Relaxed point defects in ZnAl2GeN4 (I-42m)

Each is one defect in a periodic cell, named by the atoms that it adds and removes. Nearby atoms may have rearranged, and its site needn't be the most stable one. Unless it was free, the lattice is the bulk crystal's, which may come from another functional.

Al in place of one N atom (Al21Ge10N39Zn10, charge +1, atomic moments summing to 0.5 μB), loosely relaxed in r2SCAN:
80
Lattice="-4.4615 0 8.7258 -8.923 4.4615 0 -6.6923 -6.6923 -4.3629" pbc="T T T"
N -7.904 -5.584 -3.24
N -9.953 -3.44 -3.229
Al -6.768 -4.252 -2.262
Al -13.129 -2.232 -2.254
Al -11.124 -4.492 -2.183
Al -8.956 -2.199 -2.203
Al -15.458 -2.082 -2.193
Al -11.14 0.021 -2.189
N -10.122 -1.176 -1.157
N -7.751 1.168 -1.156
N -10.114 -5.66 -1.12
N -12.128 -3.318 -1.137
N -7.788 -3.211 -1.138
N -5.661 -1.178 -1.15
N -12.265 1.123 -1.131
Zn -8.888 -4.486 0.012
Zn -13.408 -4.421 0.011
Ge -11.115 -2.24 0.015
Ge -6.707 -2.202 0.014
Zn -8.923 -0.025 -0.019
Zn -4.489 -0.006 -0.009
Ge -11.194 2.184 -0.004
Ge -6.7 2.189 -0.01
Zn -13.437 -0.098 0.077
Ge -15.331 -1.864 0.26
N -3.322 -1.218 1.123
N -10.127 1.14 1.118
N -14.559 -3.315 1.231
N -10.079 -3.285 1.152
N -5.673 -3.263 1.152
N -12.161 -1.22 1.171
N -7.746 -1.168 1.162
N -5.654 1.181 1.161
N -7.782 3.255 1.152
N -16.722 -1.134 1.284
Al -11.144 -4.45 2.168
Al -17.846 -2.239 2.206
Al -13.357 -2.247 2.206
Al -8.923 -2.225 2.195
Al -4.481 -2.243 2.191
Al -15.635 0.044 2.244
Al -11.159 -0.012 2.189
Al -6.683 -0.015 2.202
Al -2.366 -0.04 2.184
Al -8.93 2.071 2.182
N -9.887 3.457 3.088
N -9.973 -5.495 3.222
N -16.817 -3.433 3.244
N -12.318 -3.437 3.241
N -5.504 -1.053 3.233
N -14.397 -1.025 3.205
N -9.968 -1.034 3.215
N -7.857 1.016 3.247
N -12.315 1.073 3.215
N -7.892 -3.379 3.258
Ge -13.414 -4.487 4.321
Zn -15.558 -2.248 4.296
Zn -11.163 -2.193 4.331
Zn -11.101 2.283 4.34
Ge -8.927 -4.454 4.381
Zn -6.701 -2.219 4.381
Ge -13.37 0.021 4.357
Ge -8.929 -0.015 4.381
Ge -4.475 -0.004 4.389
N -16.686 -1.023 5.425
N -9.964 -3.346 5.483
N -7.887 -1.053 5.523
N -12.342 -1.044 5.498
N -14.426 1.055 5.5
N -9.988 1.055 5.492
N -5.516 1.05 5.524
N -12.322 3.412 5.51
Al -11.162 -0.003 6.528
Al -6.719 -0.002 6.523
Al -13.378 2.208 6.517
Al -8.949 2.221 6.544
Al -8.927 -2.221 6.56
N -5.699 -1.246 7.536
N -7.768 1.155 7.571
Zn -4.496 -0.033 8.447

Al in place of one N atom (Al21Ge10N39Zn10, charge +5, atomic moments summing to 0.5 μB), loosely relaxed in r2SCAN:
80
Lattice="-4.4615 0 8.7258 -8.923 4.4615 0 -6.6923 -6.6923 -4.3629" pbc="T T T"
N -7.933 -5.557 -3.269
N -9.98 -3.433 -3.214
N -12.424 -1.021 -3.093
Al -7.092 -4.221 -2.416
Al -13.115 -2.641 -2.428
Al -11.099 -4.554 -2.174
Al -8.985 -2.192 -2.185
Al -10.988 0.024 -2.179
Al -13.475 -0.096 -1.84
N -12.262 1.137 -1.17
N -7.775 1.149 -1.173
N -10.083 -5.691 -1.125
N -12.145 -3.363 -1.105
N -7.821 -3.237 -1.109
N -10.121 -1.185 -1.117
N -5.686 -1.163 -1.139
Ge -6.702 2.141 -0.059
Zn -8.967 -4.482 0.017
Ge -11.121 -2.271 0.014
Ge -6.736 -2.189 0.003
Zn -8.915 -0.006 0.021
Zn -4.483 -0.007 0.012
Ge -11.143 2.237 0.038
Zn -8.955 4.416 -0.021
Ge -15.756 -2.383 0.159
Zn -13.278 0.104 0.555
N -3.301 -1.202 1.138
N -10.117 1.162 1.146
N -5.651 1.181 1.147
N -7.768 3.222 1.085
N -14.548 -3.312 1.157
N -10.102 -3.297 1.171
N -5.715 -3.237 1.183
N -12.159 -1.251 1.198
N -16.685 -1.179 1.162
N -7.757 -1.181 1.165
Al -11.173 -4.477 2.17
Al -17.888 -2.273 2.19
Al -13.381 -2.273 2.216
Al -8.929 -2.233 2.184
Al -4.486 -2.175 2.227
Al -15.649 -0.001 2.211
Al -11.098 -0.013 2.225
Al -6.704 -0.001 2.192
Al -2.257 -0.022 2.175
Al -8.911 2.194 2.168
N -10.005 -5.546 3.219
N -16.809 -3.422 3.227
N -7.891 -3.42 3.247
N -14.445 -1.052 3.209
N -5.532 -1.032 3.236
N -12.346 1.038 3.173
N -7.884 1.048 3.215
N -9.927 3.438 3.183
N -12.334 -3.445 3.25
N -9.959 -1.079 3.255
Ge -13.456 -4.495 4.307
Ge -8.957 -4.488 4.26
Zn -15.543 -2.307 4.279
Zn -11.223 -2.166 4.298
Ge -13.377 0.002 4.338
Zn -6.695 -2.215 4.359
Ge -8.919 0.015 4.358
Ge -4.472 -0.011 4.379
Zn -11.191 2.203 4.367
Zn -6.69 2.169 4.373
N -12.362 -1.066 5.498
N -7.867 -1.034 5.487
N -9.999 1.04 5.485
N -5.509 1.033 5.523
N -14.417 1.057 5.467
N -12.338 3.394 5.499
N -9.949 -3.511 5.64
Al -11.187 -0.002 6.518
Al -6.689 -0.01 6.534
Al -13.388 2.227 6.53
Al -8.963 2.178 6.544
Al -8.93 -2.052 6.551
N -5.685 -1.232 7.566
N -7.778 1.147 7.554

Al in place of one N atom (Al21Ge10N39Zn10, charge -1, atomic moments summing to 0.5 μB), loosely relaxed in r2SCAN:
80
Lattice="-4.4615 0 8.7258 -8.923 4.4615 0 -6.6923 -6.6923 -4.3629" pbc="T T T"
Zn -15.583 -2.209 -4.281
N -9.993 -3.427 -3.27
N -7.928 -5.479 -3.25
Al -6.866 -4.208 -2.322
Al -13.138 -2.414 -2.345
Al -11.072 -4.558 -2.208
Al -9.032 -2.171 -2.228
Al -11.196 0.013 -2.208
N -12.061 -3.417 -1.158
N -7.895 -3.144 -1.154
N -5.666 -1.207 -1.164
N -10.173 -1.147 -1.16
N -7.765 1.115 -1.186
N -12.144 1.269 -1.16
N -10.057 -5.693 -1.129
Al -14.376 -1.007 -1.077
Zn -8.896 -4.481 0.016
Zn -13.383 -4.431 0.006
Ge -11.156 -2.249 -0.016
Ge -6.727 -2.23 -0.015
Zn -4.459 -0.064 -0.008
Zn -8.953 -0.018 -0.004
Ge -6.701 2.124 -0.034
Ge -11.094 2.281 0.004
Ge -15.687 -2.303 0.138
Zn -13.139 0.284 0.273
N -7.749 -1.166 1.145
N -5.621 1.127 1.133
N -10.081 1.2 1.147
N -7.7 3.191 1.1
N -10.104 -3.275 1.153
N -5.679 -3.196 1.212
N -12.141 -1.198 1.196
N -3.255 -1.18 1.156
N -14.591 -3.403 1.261
N -16.78 -1.213 1.277
Al -13.406 -2.249 2.141
Al -11.151 -4.459 2.182
Al -17.913 -2.268 2.249
Al -8.925 -2.222 2.172
Al -4.459 -2.176 2.216
Al -15.649 -0.01 2.164
Al -11.113 0.022 2.198
Al -6.691 -0.007 2.191
Al -2.178 -0.011 2.208
Al -8.892 2.242 2.212
N -16.833 -3.485 3.214
N -12.356 -3.421 3.189
N -7.881 -3.396 3.2
N -14.423 -1.041 3.154
N -9.94 -1.013 3.2
N -5.505 -1.021 3.243
N -12.351 1.048 3.196
N -7.853 1.048 3.231
N -10.01 3.336 3.248
N -10.013 -5.51 3.251
Zn -15.59 -2.262 4.238
Ge -13.423 -4.48 4.299
Ge -8.935 -4.449 4.341
Zn -11.189 -2.176 4.258
Zn -6.702 -2.231 4.343
Ge -13.417 0.007 4.322
Ge -8.899 -0.002 4.369
Ge -4.446 0.006 4.386
Zn -11.178 2.198 4.382
N -9.985 -3.297 5.383
N -16.7 -1.05 5.363
N -12.384 -1.057 5.457
N -7.855 -1.047 5.512
N -14.446 1.049 5.489
N -9.999 0.993 5.505
N -5.498 1.05 5.516
N -12.353 3.384 5.524
Al -8.935 -2.231 6.527
Al -11.187 -0.055 6.508
Al -6.668 -0.011 6.541
Al -13.396 2.207 6.54
Al -8.96 2.143 6.57
N -5.589 -1.153 7.589
N -7.763 1.111 7.575

Ge in place of one N atom (Al20Ge11N39Zn10, charge +1), loosely relaxed in r2SCAN:
80
Lattice="-4.4615 0 8.7258 -8.923 4.4615 0 -6.6923 -6.6923 -4.3629" pbc="T T T"
Zn -15.605 -2.23 -4.331
N -9.98 -3.425 -3.254
N -7.894 -5.486 -3.233
Al -6.879 -4.152 -2.365
Al -13.089 -2.434 -2.389
Al -11.077 -4.549 -2.2
Al -9.013 -2.168 -2.218
Al -11.165 0.015 -2.218
N -12.082 -3.39 -1.155
Ge -14.537 -1.163 -1.189
N -5.658 -1.192 -1.161
N -10.159 -1.148 -1.155
N -7.76 1.131 -1.175
N -12.206 1.205 -1.165
N -10.06 -5.685 -1.127
N -7.861 -3.159 -1.148
Zn -13.37 -4.456 0.006
Zn -8.911 -4.469 0.011
Ge -11.132 -2.258 -0.019
Ge -6.732 -2.196 -0.015
Zn -8.943 -0.009 -0.002
Zn -4.461 -0.048 0.006
Ge -6.695 2.139 -0.033
Ge -11.118 2.259 0.001
Ge -15.72 -2.348 0.269
Zn -13.17 0.251 0.258
N -12.198 -1.203 1.132
N -5.627 1.146 1.141
N -10.093 1.198 1.147
N -7.706 3.222 1.105
N -10.102 -3.272 1.158
N -5.681 -3.249 1.15
N -7.746 -1.163 1.153
N -3.257 -1.188 1.157
N -14.568 -3.401 1.273
N -16.771 -1.195 1.279
Al -11.149 -4.463 2.183
Al -13.389 -2.257 2.18
Al -8.921 -2.22 2.177
Al -4.467 -2.185 2.206
Al -15.651 0.004 2.195
Al -11.122 0.015 2.188
Al -6.691 0.002 2.193
Al -2.193 0 2.199
Al -8.885 2.233 2.197
Al -17.918 -2.264 2.258
N -16.821 -3.469 3.219
N -12.338 -3.421 3.206
N -7.882 -3.391 3.212
N -14.419 -1.036 3.163
N -9.955 -1.02 3.193
N -5.509 -1.031 3.23
N -12.345 1.051 3.185
N -7.858 1.054 3.229
N -9.942 3.41 3.243
N -10.008 -5.507 3.256
Ge -13.411 -4.475 4.314
Ge -8.93 -4.446 4.345
Zn -15.577 -2.257 4.255
Zn -11.174 -2.171 4.277
Ge -13.403 0.01 4.33
Zn -6.699 -2.222 4.351
Ge -8.909 0.004 4.359
Ge -4.45 -0.002 4.379
Zn -11.174 2.205 4.375
N -9.97 -3.307 5.415
N -16.71 -1.044 5.397
N -12.37 -1.051 5.466
N -7.86 -1.038 5.503
N -9.991 1.015 5.498
N -5.494 1.045 5.516
N -14.439 1.054 5.485
N -12.342 3.389 5.516
Al -8.93 -2.2 6.516
Al -11.179 -0.035 6.512
Al -6.673 -0.009 6.536
Al -13.39 2.207 6.534
Al -8.95 2.134 6.593
N -5.622 -1.186 7.576
N -7.745 1.115 7.594

Ge in place of one N atom (Al20Ge11N39Zn10, charge +3), loosely relaxed in r2SCAN:
80
Lattice="-4.4615 0 8.7258 -8.923 4.4615 0 -6.6923 -6.6923 -4.3629" pbc="T T T"
N -7.895 -5.488 -3.24
N -10.006 -3.423 -3.225
Al -6.897 -4.095 -2.531
Al -12.999 -2.547 -2.537
Al -11.101 -4.555 -2.175
Al -9.001 -2.184 -2.2
Al -11.143 0.034 -2.182
N -7.796 -3.237 -1.159
N -5.652 -1.187 -1.159
Ge -14.532 -1.04 -1.16
N -7.772 1.14 -1.168
N -12.198 1.218 -1.157
N -10.081 -5.676 -1.118
N -12.162 -3.335 -1.128
N -10.148 -1.165 -1.143
Zn -8.927 -4.477 0.01
Ge -11.13 -2.246 0.004
Ge -6.711 -2.202 -0.026
Zn -8.939 -0.011 0.009
Zn -4.474 -0.048 0.024
Ge -6.714 2.136 -0.041
Ge -11.112 2.279 0.014
Ge -15.697 -2.437 0.254
Zn -13.107 0.261 0.275
N -5.666 -3.282 1.122
N -7.736 -1.183 1.137
N -10.097 1.196 1.144
N -7.744 3.266 1.129
N -10.102 -3.281 1.152
N -16.714 -1.204 1.209
N -12.199 -1.208 1.155
N -3.26 -1.181 1.168
N -5.653 1.171 1.152
N -14.554 -3.42 1.288
Al -11.157 -4.467 2.18
Al -17.903 -2.259 2.225
Al -13.386 -2.263 2.205
Al -8.913 -2.224 2.169
Al -4.459 -2.191 2.212
Al -15.632 -0.006 2.185
Al -11.113 0.02 2.203
Al -6.701 -0.009 2.193
Al -2.209 0.009 2.204
Al -8.904 2.214 2.199
N -9.984 -5.502 3.236
N -16.825 -3.444 3.244
N -12.34 -3.429 3.232
N -7.86 -3.403 3.194
N -14.433 -1.045 3.195
N -9.943 -1.023 3.187
N -5.513 -1.041 3.221
N -12.349 1.041 3.194
N -7.866 1.05 3.224
N -9.947 3.408 3.237
Ge -13.444 -4.479 4.316
Ge -8.933 -4.415 4.312
Zn -15.566 -2.254 4.266
Zn -11.179 -2.133 4.256
Zn -11.157 -6.677 4.357
Zn -6.697 -2.22 4.352
Ge -13.401 0.01 4.351
Ge -8.909 0.002 4.364
Ge -4.463 -0.014 4.381
Zn -11.185 2.195 4.38
Zn -6.692 2.192 4.385
N -9.943 -3.276 5.383
N -12.369 -1.062 5.487
N -16.792 -1.007 5.485
N -7.854 -1.034 5.499
N -9.995 1.02 5.502
N -5.497 1.042 5.519
N -14.444 1.05 5.492
N -12.338 3.391 5.511
Al -8.916 -2.181 6.516
Al -11.177 -0.032 6.52
Al -6.679 -0.008 6.537
Al -13.396 2.216 6.531
Al -8.96 2.124 6.609
N -5.624 -1.179 7.575
N -7.761 1.108 7.608

Ge in place of one N atom (Al20Ge11N39Zn10, charge +5), loosely relaxed in r2SCAN:
80
Lattice="-4.4615 0 8.7258 -8.923 4.4615 0 -6.6923 -6.6923 -4.3629" pbc="T T T"
N -7.925 -5.552 -3.266
N -9.974 -3.436 -3.213
N -12.427 -1.005 -3.111
Al -13.093 -2.644 -2.454
Al -7.093 -4.191 -2.441
Al -11.095 -4.555 -2.169
Al -8.992 -2.182 -2.181
Al -11.026 0.031 -2.193
Ge -13.626 -0.246 -1.707
N -12.275 1.128 -1.199
N -7.772 1.143 -1.181
N -10.079 -5.69 -1.122
N -12.142 -3.357 -1.111
N -7.819 -3.229 -1.115
N -10.138 -1.172 -1.129
N -5.675 -1.174 -1.15
Ge -6.704 2.135 -0.063
Zn -8.96 -4.474 0.01
Ge -11.123 -2.262 0.013
Ge -6.727 -2.188 0.001
Zn -8.921 -0.006 0.01
Zn -4.482 -0.015 0.009
Zn -8.954 4.417 -0.022
Ge -11.145 2.235 0.054
Ge -15.785 -2.412 0.185
Zn -13.251 0.135 0.602
N -3.298 -1.197 1.147
N -5.648 1.184 1.146
N -7.763 3.224 1.08
N -14.55 -3.314 1.159
N -10.1 -3.292 1.165
N -5.711 -3.22 1.198
N -16.685 -1.176 1.162
N -12.147 -1.246 1.213
N -7.754 -1.174 1.155
N -10.11 1.164 1.151
Al -11.169 -4.474 2.167
Al -17.893 -2.267 2.199
Al -13.378 -2.269 2.21
Al -8.922 -2.227 2.175
Al -4.486 -2.165 2.239
Al -15.643 0.006 2.206
Al -11.088 -0.01 2.231
Al -6.702 0.002 2.191
Al -2.249 -0.015 2.179
Al -8.903 2.2 2.169
N -10.004 -5.538 3.222
N -16.809 -3.424 3.225
N -12.337 -3.447 3.247
N -7.886 -3.414 3.235
N -14.443 -1.05 3.206
N -5.531 -1.021 3.243
N -12.343 1.04 3.178
N -7.879 1.053 3.216
N -9.921 3.441 3.183
N -9.945 -1.073 3.252
Ge -13.454 -4.503 4.304
Ge -8.948 -4.474 4.256
Zn -15.519 -2.328 4.256
Zn -11.241 -2.138 4.262
Ge -13.382 0.007 4.339
Zn -6.694 -2.212 4.355
Ge -8.91 0.016 4.361
Ge -4.47 -0.006 4.384
Zn -11.193 2.198 4.372
Zn -6.686 2.173 4.369
N -12.362 -1.066 5.495
N -7.866 -1.037 5.488
N -9.995 1.039 5.486
N -5.51 1.035 5.528
N -14.423 1.056 5.467
N -12.338 3.395 5.506
N -9.933 -3.509 5.622
Al -8.924 -2.083 6.536
Al -11.18 -0.009 6.516
Al -6.691 -0.015 6.533
Al -13.391 2.22 6.53
Al -8.957 2.168 6.549
N -5.692 -1.242 7.569
N -7.776 1.14 7.556

Ge in place of one N atom (Al20Ge11N39Zn10, charge -1), loosely relaxed in r2SCAN:
80
Lattice="-4.4615 0 8.7258 -8.923 4.4615 0 -6.6923 -6.6923 -4.3629" pbc="T T T"
Zn -15.604 -2.221 -4.304
N -7.957 -5.493 -3.276
N -10.003 -3.429 -3.269
Al -6.864 -4.268 -2.351
Al -13.195 -2.403 -2.36
Al -11.102 -4.543 -2.21
Al -9.019 -2.192 -2.224
Al -11.197 0.007 -2.205
N -12.104 -3.385 -1.168
N -7.862 -3.182 -1.169
N -10.169 -1.165 -1.165
N -5.67 -1.213 -1.171
N -7.769 1.112 -1.195
N -12.15 1.256 -1.162
N -10.076 -5.687 -1.14
Ge -14.433 -1.054 -1.117
Zn -8.906 -4.483 0
Zn -13.389 -4.445 -0.006
Ge -11.162 -2.25 -0.011
Ge -6.725 -2.237 -0.016
Zn -4.468 -0.064 -0.018
Zn -8.96 -0.021 -0.012
Ge -6.708 2.125 -0.043
Ge -11.116 2.265 -0.003
Ge -15.719 -2.333 0.114
Zn -13.205 0.192 0.213
N -10.105 -3.291 1.142
N -7.761 -1.173 1.134
N -3.271 -1.186 1.146
N -5.632 1.127 1.125
N -10.094 1.189 1.138
N -7.721 3.181 1.084
N -14.599 -3.388 1.226
N -5.684 -3.193 1.212
N -16.769 -1.221 1.243
N -12.124 -1.21 1.21
Al -13.406 -2.245 2.13
Al -15.645 -0.01 2.15
Al -11.16 -4.465 2.176
Al -17.914 -2.265 2.234
Al -8.932 -2.231 2.167
Al -4.467 -2.194 2.201
Al -11.125 0.013 2.192
Al -6.7 -0.014 2.181
Al -2.204 -0.018 2.189
Al -8.913 2.227 2.195
N -10.014 -5.515 3.243
N -16.837 -3.482 3.204
N -12.368 -3.428 3.182
N -7.889 -3.409 3.195
N -14.438 -1.052 3.152
N -9.948 -1.027 3.201
N -5.512 -1.028 3.234
N -12.361 1.037 3.197
N -7.865 1.042 3.22
N -10.038 3.321 3.236
Ge -13.445 -4.482 4.289
Ge -8.939 -4.456 4.34
Zn -15.602 -2.261 4.25
Zn -11.191 -2.193 4.263
Zn -6.707 -2.239 4.336
Ge -13.424 -0.006 4.318
Ge -8.909 -0.01 4.362
Ge -4.457 0 4.376
Zn -11.197 2.182 4.377
N -9.991 -3.32 5.398
N -16.723 -1.058 5.385
N -12.387 -1.069 5.455
N -7.863 -1.054 5.504
N -14.452 1.039 5.484
N -10.005 0.991 5.498
N -5.508 1.046 5.509
N -12.36 3.384 5.518
Al -8.934 -2.24 6.527
Al -11.191 -0.062 6.502
Al -6.679 -0.017 6.534
Al -13.406 2.204 6.534
Al -8.967 2.15 6.551
N -5.606 -1.163 7.58
N -7.779 1.116 7.555

Ge in place of one N atom (Al20Ge11N39Zn10, charge +2, atomic moments summing to 0.6 μB), loosely relaxed in r2SCAN:
80
Lattice="-4.4615 0 8.7258 -8.923 4.4615 0 -6.6923 -6.6923 -4.3629" pbc="T T T"
Zn -15.612 -2.228 -4.349
N -7.891 -5.494 -3.231
N -9.988 -3.426 -3.238
Al -6.891 -4.127 -2.461
Al -13.06 -2.454 -2.471
Al -11.1 -4.542 -2.188
Al -9.001 -2.181 -2.208
Al -11.147 0.023 -2.208
N -12.135 -3.348 -1.151
N -7.819 -3.207 -1.154
N -10.148 -1.159 -1.151
N -5.654 -1.19 -1.161
N -7.764 1.138 -1.171
N -12.198 1.208 -1.164
N -10.076 -5.675 -1.125
Ge -14.53 -1.133 -1.144
Zn -8.922 -4.474 0.013
Ge -11.131 -2.251 -0.013
Ge -6.72 -2.198 -0.019
Zn -8.939 -0.008 0.001
Zn -4.469 -0.046 0.016
Ge -6.703 2.14 -0.033
Ge -11.113 2.267 0.006
Ge -15.731 -2.385 0.281
Zn -13.135 0.26 0.267
N -5.674 -3.267 1.136
N -12.2 -1.207 1.139
N -7.743 -1.173 1.143
N -10.094 1.197 1.146
N -5.64 1.157 1.146
N -7.724 3.243 1.116
N -10.105 -3.276 1.152
N -3.259 -1.188 1.16
N -14.564 -3.407 1.277
N -16.76 -1.197 1.262
Al -11.154 -4.464 2.182
Al -13.388 -2.261 2.193
Al -8.918 -2.221 2.17
Al -4.464 -2.189 2.209
Al -15.643 -0.001 2.193
Al -11.116 0.016 2.195
Al -6.697 -0.004 2.191
Al -2.209 0.002 2.203
Al -8.896 2.225 2.2
Al -17.919 -2.261 2.252
N -16.822 -3.459 3.23
N -12.339 -3.426 3.221
N -7.873 -3.392 3.201
N -14.422 -1.041 3.175
N -9.951 -1.026 3.193
N -5.511 -1.035 3.224
N -12.345 1.045 3.187
N -7.864 1.051 3.225
N -9.946 3.413 3.244
N -10.002 -5.503 3.252
Ge -13.428 -4.477 4.318
Ge -8.923 -4.434 4.325
Zn -15.569 -2.256 4.259
Zn -11.174 -2.159 4.271
Ge -13.4 0.008 4.338
Zn -6.696 -2.221 4.35
Ge -8.909 0.002 4.361
Ge -4.458 -0.005 4.379
Zn -11.181 2.199 4.378
Zn -6.688 2.216 4.374
N -9.949 -3.304 5.411
N -16.724 -1.023 5.415
N -12.366 -1.058 5.477
N -7.856 -1.036 5.5
N -9.991 1.017 5.499
N -5.497 1.047 5.515
N -14.435 1.054 5.485
N -12.341 3.393 5.512
Al -8.918 -2.19 6.519
Al -11.177 -0.032 6.517
Al -6.675 -0.008 6.535
Al -13.39 2.212 6.531
Al -8.954 2.129 6.601
N -5.622 -1.183 7.574
N -7.751 1.111 7.602

Ge in place of one N atom (Al20Ge11N39Zn10, charge +4, atomic moments summing to 0.7 μB), loosely relaxed in r2SCAN:
80
Lattice="-4.4615 0 8.7258 -8.923 4.4615 0 -6.6923 -6.6923 -4.3629" pbc="T T T"
N -7.936 -5.562 -3.262
N -9.979 -3.438 -3.212
N -12.433 -1.01 -3.095
Al -7.073 -4.248 -2.393
Al -13.155 -2.623 -2.399
Al -11.105 -4.55 -2.171
Al -8.985 -2.195 -2.184
Al -11.013 0.034 -2.196
Ge -13.593 -0.209 -1.663
N -7.774 1.144 -1.175
N -12.208 1.192 -1.227
N -10.086 -5.685 -1.127
N -12.148 -3.358 -1.108
N -7.817 -3.236 -1.112
N -10.134 -1.181 -1.131
N -5.677 -1.179 -1.149
Ge -6.706 2.144 -0.055
Zn -8.95 -4.493 0.029
Ge -15.659 -2.289 0.018
Ge -11.125 -2.266 0.015
Ge -6.726 -2.195 0.004
Zn -8.921 -0.01 0.011
Zn -4.483 -0.008 0.004
Ge -11.139 2.244 0.039
Zn -8.946 4.425 -0.021
Zn -13.251 0.131 0.608
N -3.308 -1.201 1.136
N -10.117 1.154 1.138
N -5.653 1.179 1.147
N -7.777 3.215 1.09
N -14.569 -3.309 1.157
N -10.101 -3.293 1.167
N -5.714 -3.224 1.206
N -12.147 -1.253 1.22
N -16.679 -1.194 1.155
N -7.755 -1.18 1.158
Al -11.166 -4.478 2.172
Al -17.861 -2.267 2.165
Al -13.398 -2.289 2.2
Al -8.922 -2.234 2.182
Al -4.485 -2.17 2.237
Al -15.658 -0.019 2.196
Al -11.091 -0.013 2.232
Al -6.705 0.002 2.192
Al -2.254 -0.042 2.192
Al -8.936 2.2 2.181
N -9.994 -5.545 3.217
N -12.337 -3.452 3.249
N -16.817 -3.427 3.23
N -7.885 -3.42 3.243
N -14.447 -1.058 3.212
N -5.529 -1.022 3.24
N -12.348 1.031 3.175
N -7.884 1.051 3.211
N -9.985 3.38 3.197
N -9.947 -1.075 3.256
Ge -13.455 -4.506 4.309
Ge -8.949 -4.483 4.265
Zn -15.536 -2.331 4.263
Zn -11.24 -2.153 4.274
Ge -13.38 0 4.334
Zn -6.692 -2.215 4.354
Ge -8.915 0.025 4.363
Ge -4.468 -0.004 4.383
Zn -11.179 2.217 4.364
Zn -6.709 2.189 4.388
N -12.362 -1.068 5.497
N -7.86 -1.026 5.48
N -10.002 1.033 5.492
N -5.509 1.04 5.524
N -14.413 1.056 5.462
N -12.344 3.396 5.506
N -9.936 -3.512 5.629
Al -8.914 -2.072 6.533
Al -11.182 -0.008 6.519
Al -6.69 -0.004 6.535
Al -13.386 2.227 6.529
Al -8.96 2.201 6.52
N -7.786 1.15 7.549
N -5.675 -1.22 7.569

Ge in place of one Zn atom (Al20Ge11N40Zn9, charge +2), relaxed in r2SCAN:
80
Lattice="-4.4615 0 8.7258 -8.923 4.4615 0 -6.6923 -6.6923 -4.3629" pbc="T T T"
N -7.799 -5.583 -3.286
N -9.943 -3.446 -3.214
Al -11.155 -4.464 -2.185
Al -6.662 -4.443 -2.153
Al -13.364 -2.206 -2.152
Al -8.914 -2.235 -2.183
Al -11.135 0 -2.175
N -10.101 -5.646 -1.161
N -12.207 -3.285 -1.157
N -7.74 -3.295 -1.154
N -12.172 1.21 -1.152
N -14.567 -1.185 -1.139
N -10.105 -1.198 -1.149
N -5.649 -1.186 -1.142
N -7.749 1.182 -1.15
Zn -13.386 -4.459 0
Zn -8.923 -4.464 -0.005
Ge -15.614 -2.23 0.014
Ge -11.152 -2.237 -0.001
Ge -6.695 -2.238 0.002
Zn -13.373 0.01 0.01
Zn -8.923 -0.02 -0.004
Zn -4.481 0.003 -0.002
Ge -0.002 0 -0.001
Ge -11.168 2.216 0.037
Ge -6.681 2.213 -0.036
N -10.105 -3.297 1.148
N -5.648 -3.286 1.145
N -12.195 -1.186 1.141
N -7.745 -1.196 1.145
N -3.286 -1.176 1.145
N -10.098 1.181 1.146
N -5.673 1.207 1.149
N -7.813 3.354 1.075
N -14.563 -3.277 1.15
N -16.675 -1.184 1.154
Al -11.177 -4.445 2.156
Al -17.828 -2.257 2.156
Al -13.383 -2.219 2.179
Al -8.931 -2.235 2.18
Al -4.473 -2.238 2.183
Al -15.613 -0.008 2.183
Al -11.154 -0.009 2.187
Al -6.705 -0.005 2.175
Al -2.249 -0.028 2.205
Al -8.949 2.213 2.208
N -16.797 -3.41 3.22
N -12.328 -3.413 3.216
N -7.903 -3.445 3.213
N -14.431 -1.047 3.223
N -9.964 -1.049 3.22
N -5.516 -1.045 3.208
N -12.337 1.049 3.214
N -7.873 1.059 3.21
N -9.967 3.42 3.219
N -10.041 -5.584 3.292
Ge -13.394 -4.447 4.326
Zn -6.697 -2.236 4.345
Ge -4.463 -0.003 4.347
Ge -8.903 -4.448 4.404
Zn -15.595 -2.235 4.362
Zn -11.15 -2.218 4.366
Ge -13.381 0.002 4.362
Ge -8.92 0.001 4.361
Zn -11.153 2.216 4.362
N -9.966 -3.412 5.518
N -16.788 -1.056 5.516
N -12.339 -1.048 5.508
N -7.859 -1.048 5.509
N -9.967 1.044 5.511
N -5.502 1.044 5.504
N -14.436 1.059 5.51
N -12.338 3.418 5.504
Al -8.917 -2.214 6.55
Al -11.152 -0.009 6.539
Al -6.707 0.026 6.516
Al -13.36 2.212 6.512
Al -8.922 2.231 6.535
N -5.571 -1.111 7.65
N -7.741 1.177 7.58
